Relaxed structures: amorphous Zr86Hf14 oxynitride with 19% N

A learned potential made each cell by melting and quenching, and DFT then relaxed it at 0 K.

A cell of the glass, with its volume free (Hf5N12O52Zr30), relaxed in r2SCAN+rVV10:
99
Lattice="10.8929 0 0 0 10.8929 0 0 0 10.8929" pbc="T T T"
Zr 7.975 6.739 0.325
Zr 3.875 1.172 0.599
O 0.498 9.858 0.602
O 7.663 2.164 0.703
Zr 5.703 9.407 0.679
Zr 6.764 4.064 0.979
Zr 0.129 7.876 1.011
O 0.142 1.68 1.223
Zr 3.332 7.24 1.219
O 2.276 5.224 1.322
O 9.226 0.004 1.465
O 2.735 2.645 1.509
O 7.418 8.525 1.647
Hf 0.897 3.547 1.725
O 2.669 10.769 1.687
N 5.226 0.317 2.005
O 5.232 3.065 2.088
N 7.401 5.816 2.136
O 4.665 5.868 2.115
Hf 9 1.902 2.262
N 4.684 8.502 2.388
Zr 0.676 10.857 2.415
O 9.979 3.701 2.501
O 10.32 6.461 2.484
O 1.834 7.878 2.506
Zr 3.644 4.191 2.612
O 10.375 9.1 2.929
O 7.593 3.261 3.026
Zr 8.436 9.675 2.956
Zr 6.055 7.119 3.259
Hf 3.775 10.169 3.309
O 7.747 0.643 3.486
Zr 6.079 1.776 3.479
Zr 8.898 5.158 3.489
O 10.399 1.194 3.718
O 1.814 3.833 3.704
Zr 0.535 7.437 4.147
O 1.893 10.818 4.075
O 7.475 8.404 4.293
O 4.302 4.147 4.535
O 4.707 0.628 4.623
O 7.269 5.702 4.807
O 4.936 6.825 4.949
O 9.679 6.564 4.992
O 9.676 4.003 5.14
O 3.214 8.963 5.085
O 0.195 8.914 5.41
Zr 10.544 2.154 5.482
O 6.293 2.673 5.504
N 1.546 6.196 5.589
Zr 2.52 4.284 5.678
Zr 5.703 5.019 5.879
Zr 7.975 7.5 6.134
Zr 1.652 10.026 6.076
O 8.971 1.518 6.34
Zr 3.383 7.435 6.385
Zr 4.771 1.299 6.542
O 0.918 0.966 6.602
O 0.844 3.585 6.637
Zr 10.522 5.394 6.556
O 3.883 5.423 6.885
N 3.503 2.76 7.065
Hf 7.698 2.781 7.144
O 7.72 9.19 7.085
O 6.564 6.591 7.259
O 3.337 0.085 7.368
O 9.613 7.272 7.498
O 9.042 4.371 7.621
O 6.143 4.103 7.687
N 2.028 8.553 7.672
O 6.314 1.335 7.847
O 4.619 8.368 7.813
Zr 1.913 1.749 8.283
O 0.474 5.589 8.543
Zr 4.41 3.875 8.787
Hf 0.414 7.815 8.755
N 10.498 9.765 8.846
Zr 8.565 9.024 8.858
O 8.247 2.478 9.073
Zr 5.436 6.963 9.11
Zr 3.468 9.586 9.08
O 10.889 1.987 9.222
O 2.521 3.325 9.464
Zr 9.753 3.818 9.46
N 3.86 5.671 9.548
O 2.466 0.499 9.823
Zr 6.745 1.261 9.881
O 6.944 8.168 9.996
O 8.229 10.721 9.955
Zr 1.899 5.297 10.054
N 5.106 10.845 10.123
Zr 10.303 0.259 10.299
O 5.327 2.82 10.355
N 9.651 7.619 10.385
O 6.351 5.646 10.503
N 1.591 7.358 10.524
N 4.302 8.272 10.543
O 8.581 4.668 10.841
O 0.306 4.221 10.864

A cell of the glass, with its volume free (Hf5N12O52Zr30), relaxed in r2SCAN+rVV10:
99
Lattice="10.7576 0 0 0 10.7576 0 0 0 10.7576" pbc="T T T"
O 8.413 9.684 0.028
N 6.516 7.415 0.231
O 2.238 4.314 0.269
O 4.993 4.634 0.315
O 9.517 1.917 0.428
Zr 6.101 2.965 0.435
Hf 8.217 6.213 0.49
O 1.8 1.35 0.572
O 7.799 4.145 0.697
O 6.794 1.036 0.805
O 0.153 10.093 1.007
O 9.501 7.738 1.167
Zr 2.475 10.202 1.204
Zr 3.616 4.557 1.825
Zr 0.17 1.553 1.924
Zr 0.575 7.263 1.939
O 4.281 10.203 1.921
Zr 9.095 9.635 2.096
N 5.173 2.86 2.322
O 7.651 6.156 2.436
Zr 5.846 0.432 2.523
O 2.071 5.911 2.636
O 1.964 8.645 2.617
O 7.102 9.52 2.561
O 4.661 6.15 2.682
Zr 6.204 7.575 2.671
O 1.867 0.624 2.964
O 2.335 3.356 3.019
O 10.287 5.803 3.098
N 9.844 0.409 3.329
O 10.448 2.915 3.328
O 10.143 8.532 3.527
O 7.196 1.363 3.838
Zr 0.905 4.542 3.994
O 4.795 8.472 4.048
O 7.802 3.882 4.145
Zr 3.241 7.119 4.06
Zr 6.007 2.989 4.228
Zr 1.033 9.92 4.214
O 4.628 0.87 4.28
Zr 8.623 5.717 4.327
Zr 2.91 1.998 4.522
N 7.4 7.492 4.533
Zr 9.064 1.942 4.684
O 4.336 3.514 5.239
N 2.354 8.563 5.25
O 1.86 5.958 5.253
O 10.079 4.411 5.428
Zr 8.816 8.836 5.412
N 2.092 0.444 5.581
O 4.489 6.347 5.606
O 1.797 3.43 5.689
Zr 3.928 9.956 5.65
O 8.428 0.05 5.751
O 9.818 7.003 5.887
O 5.993 9.471 6.032
O 10.718 9.474 5.958
Hf 6.103 7.41 6.172
O 7.099 2.424 6.278
O 10.334 1.808 6.431
O 7.386 5.625 6.439
Hf 1.081 7.507 6.568
Zr 3.409 4.896 6.732
Hf 6.731 0.419 6.785
O 4.791 0.936 6.88
Zr 0.269 3.618 7.142
O 7.946 8.178 7.224
Zr 0.715 0.173 7.406
O 3.749 9.424 7.613
Zr 6.897 3.932 7.661
Zr 8.971 6.27 7.738
N 2.583 6.67 7.781
O 9.073 4.106 7.903
O 0.191 5.828 7.891
N 5.053 4.651 8.014
O 2.194 4.092 8.241
O 5.641 7.599 8.275
N 0.95 8.924 8.267
N 2.283 1.034 8.413
Zr 4.247 0.4 8.771
N 6.651 10.596 8.759
O 9.857 0.058 8.878
Hf 2.796 8.281 9.035
O 0.243 2.971 9.189
O 7.491 5.461 9.225
O 7.417 2.609 9.314
Zr 7.124 8.578 9.3
O 8.992 7.546 9.404
Zr 1.507 5.699 9.649
Zr 5.261 6.041 9.612
Zr 2.305 2.542 9.749
Zr 8.207 0.72 9.933
O 4.389 2.089 9.988
Zr 9.26 3.648 9.994
Zr 10.433 8.951 9.973
O 3.46 6.625 10.198
O 3.489 9.831 10.229
O 10.164 5.343 10.603
N 1.191 7.629 10.663

A cell of the glass, with its volume free (Hf5N12O52Zr30), relaxed in r2SCAN+rVV10:
99
Lattice="10.811 0 0 0 10.811 0 0 0 10.811" pbc="T T T"
O 1.483 9.604 0.027
N 5.632 1.851 0.128
O 6.933 4.103 0.304
O 9.717 5.835 0.301
O 3.842 8.235 0.318
Zr 8.421 9.722 0.301
Hf 7.703 5.961 0.565
O 3.524 0.258 0.684
Hf 4.955 3.858 0.654
O 0.664 4.156 0.683
O 0.955 1.257 0.875
Zr 10.732 7.86 0.979
Zr 5.495 10.8 1.013
N 8.448 7.941 1.226
O 9.058 2.869 1.336
N 5.769 6.668 1.317
O 7.719 0.556 1.379
Zr 1.997 2.907 1.473
O 10.322 9.898 1.461
Zr 1.683 10.347 2.002
O 1.725 8.196 2.057
Zr 4.103 7.756 2.217
Zr 10.05 4.669 2.309
O 3.839 3.658 2.379
N 8.122 5.483 2.635
O 10.754 6.636 2.741
O 5.749 8.922 2.764
O 5.602 0.607 2.887
Zr 7.282 7.462 2.935
Hf 8.394 1.824 3.027
O 2.474 1.339 3.212
O 1.121 3.823 3.193
O 3.331 9.626 3.201
O 6.612 2.939 3.337
O 10.184 0.95 3.636
O 3.148 6.506 3.578
Zr 4.526 2.085 3.662
N 9.321 3.517 4.013
Zr 1.343 7.602 4.047
O 0.797 9.629 4.059
Zr 7.425 4.493 4.394
N 7.921 8.771 4.428
O 7.854 0.527 4.514
Zr 6.21 10.141 4.475
Zr 0.315 2.49 4.601
O 6.472 6.376 4.554
Zr 2.907 4.749 4.786
Zr 9.612 10.041 4.861
Zr 2.74 10.455 5.029
O 4.521 3.449 5.136
O 1.136 5.899 5.166
N 4.557 0.716 5.321
O 2.757 8.479 5.622
O 1.773 3.412 5.743
O 1.4 0.896 5.867
N 9.983 7.807 5.86
Zr 7.421 7.572 6.1
N 5.741 8.942 6.167
O 6.998 3.35 6.277
O 8.318 5.527 6.273
Zr 10.331 5.908 6.362
O 10.211 2.686 6.484
O 3.521 5.524 6.495
Zr 5.357 2.114 6.812
Zr 4.21 7.554 6.828
N 9.719 10.563 6.825
O 7.065 0.808 7.183
O 5.923 6.413 7.254
Zr 1.349 2.204 7.485
Hf 8.933 1.568 7.627
O 3.359 2.546 7.772
Zr 10.001 8.749 7.778
Zr 7.095 4.76 7.886
O 7.837 8.603 7.887
O 1.174 8.87 8.02
Hf 6.185 9.874 8.054
O 5.408 3.763 8.236
O 10.214 6.346 8.287
O 5.003 0.728 8.383
O 1.422 4.273 8.372
Zr 3.51 4.606 8.46
N 4.474 8.785 8.558
O 3.258 6.704 8.656
O 8.17 3.202 8.845
O 1.953 0.6 8.937
O 10.658 1.928 8.858
Zr 2.482 8.526 9.418
O 7.094 6.273 9.491
O 8.752 0.639 9.69
Zr 3.68 1.407 9.713
Zr 0.403 5.311 9.794
O 9.948 9.106 9.874
Zr 5.223 7.201 9.961
Zr 0.218 0.295 10.06
O 4.538 5.312 10.135
O 6.46 9.585 10.332
O 1.251 6.968 10.392
N 3.171 3.217 10.541
Zr 7.748 2.273 10.691

A cell of the glass, with its volume free (Hf5N12O52Zr30), relaxed in r2SCAN+rVV10:
99
Lattice="10.8147 0 0 0 10.8147 0 0 0 10.8147" pbc="T T T"
Zr 5.586 3.291 0.132
O 4.636 9.481 0.071
O 6.893 1.758 0.179
Zr 2.216 4.72 0.52
Zr 0.455 1.993 0.625
Zr 8.821 4.596 0.683
Zr 10.785 6.947 0.835
Hf 3.128 10.806 0.764
O 10.209 0.27 1.209
Hf 8.319 1.023 1.331
N 2.23 8.975 1.256
O 9.366 2.75 1.437
N 4.003 3.915 1.352
N 4.507 6.878 1.362
O 6.811 4.384 1.501
Zr 6.021 8.311 1.515
O 6.847 10.309 1.625
N 1.698 6.279 1.845
N 1.256 3.429 1.866
O 1.747 0.889 2
O 4.296 1.04 2.243
N 9.682 5.605 2.26
O 10.049 8.316 2.373
O 7.062 6.985 2.498
Zr 5.258 5.239 2.587
Zr 0.499 9.948 2.561
Zr 2.939 2.637 2.825
O 7.341 1.633 2.979
O 4.883 9.165 3.034
Zr 3.063 7.669 3.082
Hf 5.777 0.138 3.352
Zr 0.624 5.077 3.489
Zr 8.798 6.982 3.545
O 4.684 3.464 3.826
O 1.984 9.475 3.921
N 4.406 6.396 4.066
O 10.142 10.694 4.088
O 1.631 6.745 4.393
O 1.901 3.847 4.473
O 10.165 2.792 4.625
O 2.676 1.564 4.662
Zr 8.404 1.798 4.694
O 7.216 10.702 4.783
O 10.035 5.817 4.942
O 7.368 6.069 4.95
O 4.791 0.427 5.246
O 9.06 8.194 5.296
Hf 2.758 10.494 5.504
Zr 4.388 2.625 5.604
Zr 0.955 2.369 5.761
N 6.843 2.536 5.816
Hf 5.471 6.323 5.767
Zr 10.052 9.856 5.949
O 3.157 8.617 6.063
Zr 1.81 7.058 6.338
N 1.004 0.239 6.413
O 5.816 8.166 6.378
O 8.769 0.619 6.494
O 4.859 4.399 6.536
Zr 8.708 6.407 6.496
Zr 6.52 0.54 6.623
O 0.465 8.373 6.933
O 2.723 2.908 7.022
O 3.748 6.55 7.112
O 5.032 1.802 7.445
O 10.612 2.574 7.427
O 1.377 5.327 7.427
O 6.838 5.679 7.448
Zr 4.483 8.664 7.745
O 3.275 10.666 7.68
Zr 6.44 3.571 7.81
O 9.349 5.081 7.827
Zr 3.329 4.812 8.105
O 8.327 7.757 8.131
O 5.987 10.13 8.271
O 10.031 10.154 8.293
O 7.402 1.792 8.375
Zr 9.313 1.276 8.468
Zr 1.359 9.949 8.472
Zr 0.094 4.258 8.716
Zr 3.309 1.772 8.774
O 2.639 8.443 8.828
N 4.731 3.648 9.111
O 5.149 7.343 9.238
Zr 7.03 6.581 9.325
O 2.001 3.376 9.556
Zr 9.043 8.837 9.682
O 10.007 2.564 9.846
O 7.164 4.501 9.802
O 2.863 5.94 9.794
N 1.808 0.595 9.973
O 8.4 10.804 10.132
O 0.088 8.448 10.188
Zr 6.243 10.702 10.175
O 4.529 1.198 10.332
O 7.074 8.615 10.473
N 0.014 5.106 10.592
O 8.682 6.733 10.653
Zr 3.327 7.723 10.688

A cell of the glass, with its volume free (Hf4N12O50Zr30), relaxed in r2SCAN+rVV10:
96
Lattice="10.6692 0 0 0 10.6692 0 0 0 10.6692" pbc="T T T"
O 10.606 6.336 0.076
Zr 9.334 4.631 0.316
O 5.473 8.059 0.323
N 2.927 10.545 0.268
O 0.03 8.862 0.403
O 2.929 2.478 0.461
N 2.744 7.435 0.552
O 0.554 1.401 0.931
Zr 1.843 5.67 1.009
O 7.971 0.26 1.131
O 7.814 8.397 1.15
N 5.608 2.557 1.164
Zr 4.393 0.753 1.349
Hf 6.601 6.554 1.264
Zr 1.946 9.138 1.268
N 8.449 2.916 1.542
O 0.236 4.122 1.659
Zr 9.724 7.837 1.864
Hf 9.511 1.254 2.031
O 8.768 5.934 2.131
Zr 1.74 2.605 2.259
N 2.947 4.453 2.307
O 0.65 6.578 2.545
O 6.186 5.049 2.637
O 5.185 10.038 2.683
Zr 6.782 3.141 2.831
Zr 7.261 9.678 2.848
O 3.227 1.329 2.961
O 0.436 9.162 2.955
O 6.141 7.508 3.145
O 2.918 8.738 3.077
Zr 10.004 4.875 3.45
O 0.274 1.492 3.634
O 8.806 8.563 3.556
N 8.463 0.546 3.764
O 5.991 1.692 3.985
O 1.106 3.822 4.078
Zr 1.496 7.599 4.119
O 8.209 4.283 4.24
Hf 4.62 8.487 4.195
Zr 3.148 4.626 4.38
Zr 6.533 5.868 4.542
O 3.283 6.687 4.469
Zr 10.108 10.057 4.669
Hf 4.204 1.025 4.816
O 10.663 6.133 4.878
O 6.356 9.647 4.929
O 5.13 4.402 5.094
N 2.978 2.515 5.446
O 8.056 6.736 5.504
O 3.633 9.829 5.482
Zr 7.336 0.781 5.582
Zr 0.902 2.338 5.582
O 0.892 8.636 5.634
O 5.567 7.306 5.691
O 0.516 0.394 6.144
N 8.687 9.74 6.221
N 5.426 1.582 6.485
O 8.844 1.715 6.564
O 2.798 4.878 6.561
Zr 9.595 5.777 6.588
Zr 7.153 8.286 6.663
N 0.073 3.85 6.788
Zr 4.391 3.425 6.971
Zr 2.274 9.35 7.175
O 8.105 4.527 7.329
O 0.461 6.405 7.903
O 8.636 7.035 7.925
O 6.392 9.874 7.868
Zr 9.648 10.633 7.878
Zr 1.556 4.662 8.086
O 5.146 4.901 8.103
O 3.252 7.935 8.119
N 3.021 0.289 8.172
Zr 9.259 2.97 8.173
Zr 5.013 0.593 8.28
O 0.534 9.26 8.337
O 2.91 3.019 8.547
O 0.23 1.505 8.556
O 6.222 7.516 8.589
Zr 6.952 5.559 8.777
O 8.347 1.214 9.028
O 5.465 2.445 9.11
Zr 10.203 7.725 9.246
O 8.757 9.22 9.196
O 10.575 3.993 9.502
Zr 1.931 1.32 9.664
O 7.908 3.724 9.717
Zr 4.108 7.026 9.726
O 2.79 5.229 9.844
Zr 6.87 9.115 9.926
O 5.805 0.162 10.308
Zr 4.389 3.76 10.28
O 8.039 6.236 10.413
Zr 7.172 1.911 10.576
N 5.497 5.471 10.561

A cell of the glass, with its volume free (Hf5N12O50Zr29), relaxed in r2SCAN+rVV10:
96
Lattice="10.6358 0 0 0 10.6358 0 0 0 10.6358" pbc="T T T"
Zr 3.905 7.868 0.054
O 10.158 10.487 0.213
O 1.996 9.034 0.307
O 8.57 8.34 0.403
Zr 1.91 3.536 0.532
O 7.367 0.712 0.602
O 8.686 5.497 0.592
O 5.319 9.236 0.627
Zr 2.627 0.502 0.889
O 5.578 6.372 0.852
O 0.198 7.253 1.054
O 6.134 3.587 1.263
N 4.597 1.107 1.447
Zr 7.87 2.576 1.362
Zr 8.643 9.984 1.596
O 3.597 4.224 1.785
O 3.147 6.942 1.773
O 0.704 4.409 1.943
N 1.719 2.004 2.045
Zr 9.794 5.924 2.323
Zr 1.601 8.182 2.302
O 3.116 9.702 2.357
O 9.14 1.241 2.462
O 9.005 3.894 2.696
Zr 5.146 9.986 2.661
O 10.328 9.227 2.842
Zr 4.952 2.647 2.885
Hf 4.851 6.174 2.89
Zr 0.041 2.44 3.132
N 7.284 9.901 3.193
O 6.958 2.271 3.343
Zr 2.273 4.483 3.444
O 5.441 7.954 3.526
O 0.857 6.395 3.562
N 8.235 6.462 3.575
N 5.749 4.627 3.831
O 4.81 0.728 4.159
O 3.555 3.095 4.325
O 1.909 8.673 4.304
Hf 7.716 4.324 4.365
Zr 8.221 0.828 4.475
N 3.416 5.819 4.474
Zr 7.358 8.073 4.479
O 10.622 0.919 4.558
O 0.846 3.635 4.609
Hf 0.123 9.657 4.754
O 8.992 2.742 5.068
Zr 1.884 6.894 5.359
N 8.798 9.542 5.461
Zr 4.635 4.202 5.782
O 8.921 5.275 5.944
O 6.923 0.88 6.02
Zr 4.792 0.43 6.128
N 6.665 3.75 6.222
O 5.551 9.141 6.186
Zr 10.403 3.74 6.35
O 0.651 8.494 6.41
N 7.533 7.443 6.551
N 0.701 5.719 6.741
O 2.888 0.221 6.892
O 5.297 5.835 6.887
O 4.663 2.257 7.003
Zr 9.693 7.215 7.003
O 3.076 7.343 6.977
O 2.958 4.156 7.154
Hf 7.308 5.399 7.316
Zr 7.673 9.636 7.37
Zr 5.124 7.693 7.521
Zr 6.969 2.241 7.684
N 0.68 2.421 7.684
Zr 2.155 9.158 7.831
O 8.689 3.633 7.977
O 8.566 0.863 8.115
O 6.033 0.194 8.181
Zr 2.711 2.187 8.16
Zr 2.168 5.613 8.345
O 9.252 8.803 8.348
O 8.971 6.295 8.666
O 0.773 10.211 8.721
O 1.168 7.497 8.855
O 3.889 8.83 8.854
O 6.509 8.151 8.953
Zr 10.289 1.239 9.143
N 6.72 5.168 9.292
O 5.998 2.513 9.51
O 3.909 6.227 9.464
O 3.588 0.755 9.615
O 3.358 3.662 9.647
Zr 9.477 4.563 9.634
O 0.86 4.784 9.762
Zr 5.525 0.521 10.149
O 1.496 1.886 10.079
Zr 10.537 8.608 10.06
Hf 5.182 4.409 10.307
Zr 7.259 6.882 10.352
O 9.365 2.718 10.545
